Relaxed structures: Fm-3m Li2Te(111) on F-43m CdS(110)

5 cells of Li2Te(111) on 4 of CdS(110), with [1-21] along [1-10]; the film is strained by +4.4% and +2.3% in the plane and −1.3% along its normal. The learned potential PET-MAD placed the film on the substrate, for up to three pairs of terminations. DFT then relaxed up to 6 Å on each side of the interface, with the rest of the substrate held and the rest of the film rigid, and the same atoms of each slab alone.

The interface (44 Cd, 50 Li, 44 S and 25 Te atoms), relaxed in r2SCAN+rVV10:
163
Lattice="-8.2902 0 0 -4.1451 -11.7241 0 0 0 53.76" pbc="T T F"
S -10.355 -10.134 7.331
S -6.21 -10.134 7.331
S -6.21 -4.272 7.331
S -2.065 -4.272 7.331
Cd -8.283 -11.281 7.98
Cd -4.138 -11.281 7.98
Cd -8.283 -5.42 7.98
Cd -4.138 -5.42 7.98
Cd -10.358 -8.759 9.428
Cd -6.213 -8.759 9.428
Cd -6.213 -2.897 9.428
Cd -2.067 -2.897 9.428
S -8.285 -7.306 9.597
S -4.14 -7.306 9.597
S -8.285 -1.444 9.597
S -4.14 -1.444 9.597
S -10.359 -10.213 11.569
S -6.214 -10.213 11.569
S -6.214 -4.351 11.569
S -2.069 -4.351 11.569
Cd -8.287 -11.676 11.663
Cd -4.142 -11.676 11.663
Cd -8.287 -5.814 11.663
Cd -4.142 -5.814 11.663
Cd -10.363 -8.793 13.673
Cd -6.218 -8.793 13.673
S -8.29 -7.327 13.673
S -4.145 -7.327 13.673
Cd -6.218 -2.931 13.673
Cd -2.073 -2.931 13.673
S -8.29 -1.466 13.673
S -4.145 -1.466 13.673
S -10.363 -10.258 15.745
S -6.218 -10.258 15.745
Cd -8.29 -5.862 15.745
Cd -4.145 -5.862 15.745
S -6.218 -4.396 15.745
S -2.072 -4.396 15.745
Cd -4.145 0 15.745
Cd 0 0 15.745
Cd -10.363 -8.793 17.818
Cd -6.218 -8.793 17.818
S -8.29 -7.327 17.818
S -4.145 -7.327 17.818
Cd -6.218 -2.931 17.818
Cd -2.073 -2.931 17.818
S -8.29 -1.466 17.818
S -4.145 -1.466 17.818
S -10.363 -10.258 19.891
S -6.218 -10.258 19.891
Cd -8.29 -5.862 19.891
Cd -4.145 -5.862 19.891
S -6.218 -4.396 19.891
S -2.072 -4.396 19.891
Cd -4.145 0 19.891
Cd 0 0 19.891
Cd -10.363 -8.793 21.963
Cd -6.218 -8.793 21.963
S -8.29 -7.327 21.963
S -4.145 -7.327 21.963
Cd -6.218 -2.931 21.963
Cd -2.073 -2.931 21.963
S -8.29 -1.466 21.963
S -4.145 -1.466 21.963
Cd -4.126 -11.672 23.96
S -6.23 -10.275 24.006
S -10.354 -10.219 24.044
Cd -8.289 -5.843 24.029
S -6.197 -4.429 23.98
S -2.092 -4.428 24.001
Cd -4.148 -5.922 24.098
Cd -4.167 -0.015 24.061
Cd -6.231 -2.97 26.036
S -8.291 -1.484 25.973
Cd -6.209 -8.82 26.064
Cd -10.362 -8.64 26.062
S -8.228 -7.318 26.087
Cd -2.059 -2.961 26.076
S -4.144 -1.506 26.119
S -4.195 -7.271 26.265
Cd -4.062 -11.383 27.63
S -6.224 -10.298 28.15
S -10.299 -10.162 28.052
S -1.959 -4.416 28.079
S -6.328 -4.267 28.139
Cd -4.192 -0.001 28.141
Cd -8.236 -5.926 28.209
Cd -4.173 -5.499 28.207
Li -5.994 -8.449 29.703
Li -5.898 -2.92 30.111
Li -10.035 -9.64 30.317
Li -1.691 -4.716 30.4
Li -1.581 -0.191 30.395
Te -8.432 -7.317 30.798
Te -4.365 -0.415 31.015
Te -4.322 -5.092 31.203
Te -8.499 -2.545 31.158
Te -4.315 -9.736 31.387
Li -3.075 -7.365 32.038
Li -7.065 -5.024 31.958
Li -2.953 -2.669 32.017
Li -7.066 -9.739 32.077
Li -7.12 -0.356 32.067
Li -8.468 -7.306 33.867
Li -8.474 -2.638 33.91
Li -4.326 -5.033 33.975
Li -4.343 -0.343 33.967
Li -4.315 -9.696 34.069
Te -7.132 -9.685 34.809
Te -2.897 -7.343 34.832
Te -7.095 -5.016 34.789
Te -2.955 -2.655 34.818
Te -7.06 -0.323 34.858
Li -9.844 -9.695 35.729
Li -5.699 -7.35 35.729
Li -9.844 -5.005 35.729
Li -5.699 -2.66 35.729
Li -1.554 -0.316 35.729
Li -7.085 -9.694 37.623
Li -2.94 -7.349 37.623
Li -7.085 -5.004 37.623
Li -2.94 -2.66 37.623
Li -7.085 -0.315 37.623
Te -9.845 -9.695 38.524
Te -5.7 -7.35 38.524
Te -9.845 -5.005 38.524
Te -5.7 -2.66 38.524
Te -1.555 -0.315 38.524
Li -4.317 -9.695 39.424
Li -8.462 -7.35 39.424
Li -4.317 -5.005 39.424
Li -8.462 -2.66 39.424
Li -4.317 -0.316 39.424
Li -9.849 -9.694 41.318
Li -5.704 -7.349 41.318
Li -9.849 -5.004 41.318
Li -5.704 -2.66 41.318
Li -1.558 -0.315 41.318
Te -4.318 -9.695 42.219
Te -8.464 -7.35 42.219
Te -4.318 -5.005 42.219
Te -8.463 -2.66 42.219
Te -4.318 -0.315 42.219
Li -7.081 -9.697 43.116
Li -2.936 -7.352 43.116
Li -7.081 -5.007 43.116
Li -2.936 -2.663 43.116
Li -7.081 -0.318 43.116
Li -4.307 -9.691 44.991
Li -8.452 -7.346 44.991
Li -4.307 -5.001 44.991
Li -8.452 -2.656 44.991
Li -4.307 -0.311 44.991
Te -7.075 -9.696 45.909
Te -2.93 -7.351 45.909
Te -7.075 -5.007 45.909
Te -2.93 -2.662 45.909
Te -7.075 -0.317 45.909
Li -9.831 -9.694 46.492
Li -5.686 -7.349 46.492
Li -9.831 -5.005 46.492
Li -5.686 -2.66 46.492
Li -1.541 -0.315 46.492

The strained slab of Fm-3m Li2Te(111) alone (50 Li and 25 Te atoms), relaxed in r2SCAN+rVV10:
75
Lattice="-8.2902 0 0 -4.1451 -11.7241 0 0 0 30.24" pbc="T T F"
Li -9.857 -9.694 7.129
Li -5.712 -7.349 7.125
Li -9.857 -5.004 7.127
Li -5.712 -2.659 7.128
Li -1.567 -0.313 7.129
Te -4.323 -9.693 7.699
Te -8.468 -7.349 7.7
Te -4.323 -5.004 7.699
Te -8.468 -2.659 7.699
Te -4.323 -0.314 7.7
Li -7.09 -9.694 8.654
Li -2.946 -7.349 8.652
Li -7.089 -5.006 8.652
Li -2.944 -2.662 8.652
Li -7.089 -0.317 8.652
Li -4.329 -9.695 10.512
Li -8.476 -7.348 10.511
Li -4.33 -5.005 10.511
Li -8.475 -2.661 10.511
Li -4.329 -0.316 10.512
Te -7.087 -9.696 11.42
Te -2.942 -7.351 11.42
Te -7.087 -5.006 11.42
Te -2.942 -2.662 11.42
Te -7.087 -0.317 11.42
Li -9.845 -9.697 12.305
Li -5.7 -7.352 12.305
Li -9.845 -5.008 12.305
Li -5.7 -2.663 12.305
Li -1.555 -0.318 12.305
Li -7.086 -9.696 14.2
Li -2.941 -7.351 14.2
Li -7.086 -5.007 14.2
Li -2.941 -2.662 14.2
Li -7.086 -0.317 14.2
Te -9.846 -9.697 15.1
Te -5.701 -7.352 15.1
Te -9.846 -5.007 15.1
Te -5.701 -2.662 15.1
Te -1.556 -0.318 15.1
Li -4.318 -9.697 16
Li -8.463 -7.352 16
Li -4.318 -5.008 16
Li -8.463 -2.663 16
Li -4.318 -0.318 16
Li -9.85 -9.696 17.895
Li -5.705 -7.351 17.895
Li -9.85 -5.007 17.895
Li -5.705 -2.662 17.895
Li -1.559 -0.317 17.895
Te -4.319 -9.697 18.795
Te -8.464 -7.352 18.795
Te -4.319 -5.007 18.795
Te -8.464 -2.662 18.795
Te -4.319 -0.318 18.795
Li -7.082 -9.699 19.692
Li -2.936 -7.354 19.692
Li -7.082 -5.01 19.692
Li -2.936 -2.665 19.692
Li -7.082 -0.32 19.692
Li -4.308 -9.693 21.568
Li -8.453 -7.348 21.568
Li -4.308 -5.003 21.568
Li -8.453 -2.659 21.568
Li -4.308 -0.314 21.568
Te -7.076 -9.698 22.486
Te -2.931 -7.354 22.486
Te -7.076 -5.009 22.486
Te -2.931 -2.664 22.486
Te -7.076 -0.319 22.486
Li -9.832 -9.696 23.069
Li -5.687 -7.351 23.069
Li -9.832 -5.007 23.069
Li -5.687 -2.662 23.069
Li -1.542 -0.317 23.069
